Relaxed structures from a DFT study of GaMe3 adsorbed on fluorinated monoclinic ZrO2(-111), with 18.0 F per nm²

They can include metastable forms and reference structures, such as a clean host or a free molecule. Learned potentials proposed many of the starting structures, and made any amorphous part.

A slab (C3F48GaH9O48Zr36), relaxed in r2SCAN+rVV10 with the first 48 atoms held:
145
Lattice="11.9703 0 0 -4.9808 11.1149 0 0 0 32" pbc="T T F"
F 9.416 1.998 5.005
F 3.769 5.708 5.004
F -1.879 9.416 5
F 6.556 1.361 5.582
F 0.907 5.067 5.582
F 7.224 8.771 5.582
F 2.499 2.95 5.812
F 8.819 6.657 5.812
F 3.168 10.36 5.813
F -0.054 2.424 5.918
F 6.268 6.127 5.92
F 0.618 9.832 5.919
F 1.662 0.015 6.116
F 7.983 3.722 6.116
F 2.332 7.427 6.116
F 10.669 0.321 6.457
F 5.018 4.027 6.457
F -0.633 7.733 6.457
Zr 9.733 2.516 6.792
Zr 4.082 6.221 6.792
Zr -1.568 9.925 6.79
O 4.276 0.652 6.855
O -1.375 4.358 6.854
O 4.945 8.062 6.856
Zr 6.382 0.217 7.083
Zr 0.731 3.923 7.081
Zr 7.05 7.628 7.082
Zr 3.832 2.529 7.253
Zr -1.818 6.235 7.253
Zr 4.502 9.94 7.253
F 8.421 0.907 7.529
F 2.77 4.612 7.528
F -2.88 8.319 7.529
Zr 0.495 0.382 7.725
Zr 6.815 4.087 7.724
Zr 1.165 7.793 7.724
F 1.828 2.098 7.913
F 8.149 5.802 7.914
F 2.499 9.507 7.915
O 5.924 2.207 7.965
O 0.273 5.912 7.965
O 6.593 9.617 7.966
O -0.662 2.122 8.224
O 5.658 5.827 8.225
O 0.008 9.533 8.225
O 8.57 3.279 8.473
O 2.92 6.984 8.473
O -2.73 10.69 8.473
O 3.841 2.963 9.237
O -1.799 6.678 9.186
O 4.519 10.392 9.193
O 0.992 3.881 9.517
O 7.352 7.648 9.507
O 6.657 0.277 9.551
O 0.225 0.289 9.834
O 6.563 4.002 9.838
O 0.878 7.722 9.822
Zr -0.055 5.7 10.105
Zr 6.213 9.424 10.118
Zr 5.521 2.07 10.2
O 4.94 7.852 10.236
O 4.239 0.478 10.321
Zr -0.272 2.359 10.337
O -1.409 4.158 10.295
Zr 6.018 6.064 10.31
Zr 0.405 9.79 10.338
Zr 8.623 3.544 10.528
Zr 2.938 7.231 10.531
Zr -2.689 10.957 10.525
O 9.726 1.74 10.591
O 4.096 5.439 10.582
O -1.559 9.139 10.612
Zr -2.856 7.57 10.715
Zr 8.422 0.163 10.756
Zr 2.782 3.885 10.859
O 2.435 9.328 11.019
O 1.76 1.859 11.099
O 8.068 5.631 11.073
O 1.699 5.667 11.172
O 7.34 2.003 11.431
O -3.978 9.354 11.37
O -1.194 6.553 11.659
O 5.134 10.285 11.659
O 4.572 3.014 11.797
O -0.212 2.788 12.428
O 0.499 10.185 12.4
O 6 6.259 12.451
O 3.534 7.667 12.551
O 8.964 3.813 12.696
O -2.326 11.085 12.651
F 0.8 7.672 12.848
F 0.123 0.111 12.942
O -3.192 7.411 12.929
O 3.101 11.106 12.936
O 2.403 3.578 12.956
Zr 1.529 1.766 13.216
Zr 7.846 5.568 13.15
Zr 2.205 9.189 13.156
F 6.535 3.828 13.473
F 0.157 5.2 13.469
F 6.3 8.762 13.47
F 5.692 1.43 13.632
Zr -1.068 7.11 13.558
Zr -3.571 9.459 13.609
Zr 5.141 10.775 13.632
Zr 7.794 2.029 13.691
O 9.834 1.607 13.797
Zr 4.355 3.47 13.866
Zr 4.81 7.082 13.966
O -1.54 9.009 13.984
Zr -1.263 3.464 14.051
Zr -0.623 10.848 14.06
F 3.382 1.676 14.335
O 3.872 5.384 14.304
F -2.222 5.563 14.392
F 3.966 9.253 14.472
F 0.236 2.129 14.781
F 6.765 6.139 14.772
F 2.486 7.363 14.8
F 1.121 9.754 14.776
F -3.241 11.058 14.847
F 8.8 3.391 15.097
Zr 1.704 5.453 15.183
F 7.601 1.063 15.327
F 0.047 6.886 15.274
F 8.123 8.513 15.336
F 6.135 10.56 15.284
F 5.25 3.196 15.544
F 2.487 3.655 15.484
F -0.155 4.342 15.639
H 5.857 8.241 15.606
F -0.672 11.001 15.947
H 5.327 6.626 16.421
C 5.404 7.711 16.446
H 4.543 8.235 16.846
F 1.96 5.833 16.987
H 8.005 5.64 17.055
Ga 7.213 8.063 17.396
H -2.607 6.712 17.46
C 8.317 6.479 17.677
H -3.63 10.283 17.792
H 6.588 10.49 17.905
C 7.418 9.836 18.168
H 8.27 6.161 18.721
H 7.493 9.775 19.255

A slab (C3F48GaH9O48Zr36), relaxed in r2SCAN+rVV10 with the first 48 atoms held:
145
Lattice="11.9703 0 0 -4.9808 11.1149 0 0 0 32" pbc="T T F"
F 9.416 1.998 5.005
F 3.769 5.708 5.004
F -1.879 9.416 5
F 6.556 1.361 5.582
F 0.907 5.067 5.582
F 7.224 8.771 5.582
F 2.499 2.95 5.812
F 8.819 6.657 5.812
F 3.168 10.36 5.813
F -0.054 2.424 5.918
F 6.268 6.127 5.92
F 0.618 9.832 5.919
F 1.662 0.015 6.116
F 7.983 3.722 6.116
F 2.332 7.427 6.116
F 10.669 0.321 6.457
F 5.018 4.027 6.457
F -0.633 7.733 6.457
Zr 9.733 2.516 6.792
Zr 4.082 6.221 6.792
Zr -1.568 9.925 6.79
O 4.276 0.652 6.855
O -1.375 4.358 6.854
O 4.945 8.062 6.856
Zr 6.382 0.217 7.083
Zr 0.731 3.923 7.081
Zr 7.05 7.628 7.082
Zr 3.832 2.529 7.253
Zr -1.818 6.235 7.253
Zr 4.502 9.94 7.253
F 8.421 0.907 7.529
F 2.77 4.612 7.528
F -2.88 8.319 7.529
Zr 0.495 0.382 7.725
Zr 6.815 4.087 7.724
Zr 1.165 7.793 7.724
F 1.828 2.098 7.913
F 8.149 5.802 7.914
F 2.499 9.507 7.915
O 5.924 2.207 7.965
O 0.273 5.912 7.965
O 6.593 9.617 7.966
O -0.662 2.122 8.224
O 5.658 5.827 8.225
O 0.008 9.533 8.225
O 8.57 3.279 8.473
O 2.92 6.984 8.473
O -2.73 10.69 8.473
O 3.852 2.964 9.198
O -1.798 6.669 9.201
O 4.521 10.375 9.199
O 6.654 0.241 9.513
O 1.006 3.947 9.513
O 7.328 7.655 9.517
O 0.225 0.287 9.84
O 6.543 3.994 9.839
O 0.893 7.699 9.84
Zr 5.558 2.021 10.126
Zr -0.091 5.724 10.127
Zr 6.223 9.431 10.127
O 4.25 0.462 10.315
Zr -0.285 2.362 10.335
O -1.398 4.167 10.31
Zr 6.037 6.067 10.337
O 4.921 7.872 10.307
Zr 0.385 9.772 10.34
Zr 8.607 3.54 10.545
Zr 2.956 7.247 10.545
Zr -2.691 10.951 10.541
O 9.72 1.736 10.562
O 4.072 5.443 10.564
O -1.581 9.146 10.565
Zr 2.772 3.885 10.748
Zr 8.418 0.18 10.751
Zr -2.879 7.583 10.752
O 1.781 1.907 11.031
O 8.1 5.611 11.033
O 2.447 9.319 11.034
O 7.32 1.959 11.367
O 1.672 5.665 11.366
O -3.979 9.368 11.38
O 4.478 2.935 11.683
O -1.174 6.636 11.691
O 5.144 10.347 11.682
O -0.259 2.613 12.402
O 6.069 6.326 12.401
O 0.417 10.038 12.406
O 2.648 0.07 12.666
O 8.989 3.79 12.657
O 3.34 7.501 12.655
O 2.4 3.692 12.896
O -3.251 7.395 12.9
O 3.068 11.105 12.903
F 0.178 0.104 12.958
F 6.501 3.802 12.971
F 0.852 7.516 12.955
Zr 1.507 1.825 13.139
Zr 7.832 5.522 13.147
Zr 2.18 9.231 13.147
F -0.095 4.965 13.341
F 6.222 8.69 13.343
F 5.549 1.275 13.355
Zr 4.494 3.36 13.628
Zr -1.145 7.065 13.633
Zr 5.166 10.774 13.628
Zr -3.694 9.397 13.748
Zr 7.592 1.97 13.808
Zr 1.948 5.673 13.803
O 9.7 1.538 14.019
O 4.059 5.243 14.002
O -1.6 8.944 13.978
Zr -1.415 3.382 14.102
Zr 4.91 7.089 14.096
Zr -0.742 10.789 14.11
F 3.292 1.868 14.422
F -2.346 5.581 14.43
F 3.968 9.29 14.431
F 0.343 2.173 14.755
F 6.655 5.877 14.75
F 1.001 9.572 14.759
F 8.4 3.458 14.974
F 0.255 6.601 15.03
F 2.77 7.155 14.973
F 6.527 10.348 15.046
F -2.882 10.826 14.988
F 5.842 2.934 15.064
F 7.426 0.808 15.294
F 1.808 4.495 15.284
F 8.07 8.213 15.261
F 4.597 0.236 15.874
F -1.076 3.915 15.88
F 5.254 7.625 15.875
H -1.151 7.404 16.743
H -1.396 9.17 16.895
H 8.34 5.385 17.032
C -1.623 8.195 17.333
H 6.727 5.954 17.512
Ga 8.416 7.903 17.613
C 7.795 6.044 17.711
H -4.324 10.353 17.691
H 6.253 9.26 17.82
C 7.288 9.419 18.127
H -1.113 8.171 18.302
H 7.975 5.669 18.724
H 7.297 9.538 19.213

A slab (C3F48GaH9O48Zr36), relaxed in r2SCAN+rVV10 with the first 48 atoms held:
145
Lattice="11.9703 0 0 -4.9808 11.1149 0 0 0 32" pbc="T T F"
F 9.416 1.998 5.005
F 3.769 5.708 5.004
F -1.879 9.416 5
F 6.556 1.361 5.582
F 0.907 5.067 5.582
F 7.224 8.771 5.582
F 2.499 2.95 5.812
F 8.819 6.657 5.812
F 3.168 10.36 5.813
F -0.054 2.424 5.918
F 6.268 6.127 5.92
F 0.618 9.832 5.919
F 1.662 0.015 6.116
F 7.983 3.722 6.116
F 2.332 7.427 6.116
F 10.669 0.321 6.457
F 5.018 4.027 6.457
F -0.633 7.733 6.457
Zr 9.733 2.516 6.792
Zr 4.082 6.221 6.792
Zr -1.568 9.925 6.79
O 4.276 0.652 6.855
O -1.375 4.358 6.854
O 4.945 8.062 6.856
Zr 6.382 0.217 7.083
Zr 0.731 3.923 7.081
Zr 7.05 7.628 7.082
Zr 3.832 2.529 7.253
Zr -1.818 6.235 7.253
Zr 4.502 9.94 7.253
F 8.421 0.907 7.529
F 2.77 4.612 7.528
F -2.88 8.319 7.529
Zr 0.495 0.382 7.725
Zr 6.815 4.087 7.724
Zr 1.165 7.793 7.724
F 1.828 2.098 7.913
F 8.149 5.802 7.914
F 2.499 9.507 7.915
O 5.924 2.207 7.965
O 0.273 5.912 7.965
O 6.593 9.617 7.966
O -0.662 2.122 8.224
O 5.658 5.827 8.225
O 0.008 9.533 8.225
O 8.57 3.279 8.473
O 2.92 6.984 8.473
O -2.73 10.69 8.473
O 3.852 2.964 9.198
O -1.798 6.669 9.201
O 4.521 10.375 9.199
O 6.653 0.241 9.513
O 1.006 3.946 9.513
O 7.328 7.655 9.517
O 0.225 0.287 9.84
O 6.543 3.994 9.839
O 0.893 7.699 9.84
Zr 5.558 2.021 10.126
Zr -0.092 5.724 10.128
Zr 6.223 9.43 10.127
O 4.25 0.462 10.316
Zr -0.285 2.362 10.335
O -1.398 4.166 10.31
Zr 6.037 6.067 10.337
O 4.921 7.872 10.308
Zr 0.385 9.772 10.34
Zr 8.606 3.54 10.545
Zr 2.956 7.247 10.545
Zr -2.692 10.951 10.541
O 9.72 1.736 10.562
O 4.072 5.442 10.564
O -1.581 9.146 10.565
Zr 2.772 3.885 10.748
Zr 8.418 0.179 10.752
Zr -2.879 7.583 10.752
O 1.781 1.906 11.032
O 8.1 5.611 11.033
O 2.447 9.319 11.034
O 7.319 1.959 11.367
O 1.672 5.664 11.366
O -3.979 9.368 11.38
O 4.478 2.934 11.683
O -1.174 6.636 11.691
O 5.144 10.347 11.682
O -0.26 2.613 12.402
O 6.069 6.325 12.401
O 0.417 10.037 12.407
O 2.648 0.069 12.666
O 8.989 3.791 12.657
O 3.34 7.5 12.655
O 2.4 3.691 12.896
O -3.252 7.394 12.901
O 3.067 11.104 12.904
F 0.177 0.103 12.958
F 6.5 3.801 12.971
F 0.851 7.515 12.955
Zr 1.507 1.824 13.139
Zr 7.832 5.521 13.147
Zr 2.18 9.23 13.147
F -0.096 4.965 13.342
F 6.222 8.689 13.343
F 5.549 1.274 13.355
Zr 4.494 3.36 13.628
Zr -1.145 7.064 13.634
Zr 5.164 10.773 13.628
Zr -3.694 9.396 13.748
Zr 7.591 1.969 13.809
Zr 1.948 5.672 13.803
O 9.699 1.537 14.02
O 4.059 5.242 14.003
O -1.601 8.944 13.977
Zr -1.416 3.381 14.102
Zr 4.91 7.088 14.096
Zr -0.743 10.788 14.111
F 3.292 1.867 14.422
F -2.347 5.581 14.432
F 3.967 9.289 14.432
F 0.342 2.172 14.755
F 6.655 5.876 14.751
F 1 9.571 14.759
F 8.399 3.458 14.974
F 0.255 6.601 15.03
F 2.771 7.154 14.974
F 6.525 10.348 15.047
F -2.883 10.826 14.988
F 5.843 2.933 15.063
F 7.426 0.807 15.295
F 1.808 4.494 15.284
F 8.069 8.214 15.261
F 4.594 0.233 15.876
F -1.076 3.915 15.88
F 5.255 7.626 15.875
H -1.179 7.377 16.738
H -1.388 9.146 16.894
H 8.304 5.393 17.059
C -1.63 8.176 17.333
H 6.695 5.984 17.528
Ga 8.405 7.913 17.619
C 7.763 6.062 17.732
H -4.309 10.372 17.675
H 6.257 9.294 17.812
C 7.293 9.445 18.118
H -1.114 8.14 18.298
H 7.934 5.692 18.748
H 7.302 9.574 19.204

A slab (F48O48Zr36), relaxed in r2SCAN+rVV10 with the first 48 atoms held:
132
Lattice="11.9703 0 0 -4.9808 11.1149 0 0 0 28" pbc="T T F"
F 9.416 1.998 5.005
F 3.769 5.708 5.004
F -1.879 9.416 5
F 6.556 1.361 5.582
F 0.907 5.067 5.582
F 7.224 8.771 5.582
F 2.499 2.95 5.812
F 8.819 6.657 5.812
F 3.168 10.36 5.813
F -0.054 2.424 5.918
F 6.268 6.127 5.92
F 0.618 9.832 5.919
F 1.662 0.015 6.116
F 7.983 3.722 6.116
F 2.332 7.427 6.116
F 10.669 0.321 6.457
F 5.018 4.027 6.457
F -0.633 7.733 6.457
Zr 9.733 2.516 6.792
Zr 4.082 6.221 6.792
Zr -1.568 9.925 6.79
O 4.276 0.652 6.855
O -1.375 4.358 6.854
O 4.945 8.062 6.856
Zr 6.382 0.217 7.083
Zr 0.731 3.923 7.081
Zr 7.05 7.628 7.082
Zr 3.832 2.529 7.253
Zr -1.818 6.235 7.253
Zr 4.502 9.94 7.253
F 8.421 0.907 7.529
F 2.77 4.612 7.528
F -2.88 8.319 7.529
Zr 0.495 0.382 7.725
Zr 6.815 4.087 7.724
Zr 1.165 7.793 7.724
F 1.828 2.098 7.913
F 8.149 5.802 7.914
F 2.499 9.507 7.915
O 5.924 2.207 7.965
O 0.273 5.912 7.965
O 6.593 9.617 7.966
O -0.662 2.122 8.224
O 5.658 5.827 8.225
O 0.008 9.533 8.225
O 8.57 3.279 8.473
O 2.92 6.984 8.473
O -2.73 10.69 8.473
O 3.847 2.964 9.234
O -1.807 6.675 9.189
O 4.515 10.383 9.199
O 0.98 3.892 9.505
O 7.349 7.632 9.497
O 6.662 0.276 9.556
O 0.219 0.288 9.835
O 6.569 3.997 9.839
O 0.876 7.727 9.819
Zr -0.068 5.705 10.105
Zr 6.235 9.414 10.108
Zr 5.517 2.065 10.207
O 4.241 0.476 10.328
Zr -0.277 2.362 10.325
O -1.421 4.158 10.302
Zr 6.018 6.057 10.291
O 4.948 7.854 10.26
Zr 0.399 9.793 10.351
Zr 8.62 3.535 10.54
O 4.088 5.448 10.547
Zr 2.926 7.237 10.512
Zr -2.697 10.945 10.545
O 9.719 1.733 10.592
O -1.555 9.137 10.611
Zr -2.861 7.577 10.735
Zr 8.413 0.153 10.761
Zr 2.785 3.9 10.837
O 2.429 9.329 11.034
O 1.761 1.883 11.06
O 8.052 5.625 11.111
O 1.695 5.678 11.159
O -3.978 9.345 11.346
O 7.341 1.983 11.454
O -1.199 6.559 11.662
O 5.148 10.294 11.663
O 4.587 3.032 11.795
O -0.222 2.786 12.417
O 5.943 6.157 12.44
O 0.504 10.186 12.425
O 3.52 7.657 12.529
O 2.649 0.015 12.643
O 8.956 3.798 12.723
F 0.166 0.127 12.901
O 2.415 3.613 12.924
O -3.216 7.394 12.927
F 0.796 7.655 12.862
O 3.13 11.061 12.975
Zr 1.555 1.798 13.157
Zr 7.826 5.565 13.178
Zr 2.182 9.189 13.186
F 6.3 8.645 13.347
F 0.14 5.184 13.472
F 5.692 1.427 13.641
F 6.555 3.817 13.554
Zr -1.09 7.1 13.569
Zr 5.206 10.732 13.594
Zr 7.803 1.991 13.718
O 9.862 1.548 13.838
Zr -3.633 9.425 13.762
Zr 4.36 3.482 13.869
Zr 4.807 7.063 13.866
O -1.531 8.993 13.957
Zr -1.254 3.437 14.058
Zr -0.671 10.847 14.098
F 3.369 1.712 14.32
O 3.856 5.4 14.329
F -2.249 5.55 14.407
F 4.115 9.174 14.523
F 0.28 2.087 14.755
F 6.645 6.248 14.789
F 2.498 7.396 14.799
F 1.101 9.718 14.798
F -2.964 10.938 14.941
F 6.532 10.333 15.046
F 8.833 3.338 15.12
Zr 1.699 5.466 15.178
F 0.045 6.872 15.277
F 8.227 8.327 15.318
F 7.588 1.044 15.355
F 2.453 3.662 15.462
F 5.202 3.202 15.565
F -0.165 4.309 15.634
F 4.463 0.047 15.954
F 1.955 5.841 16.979
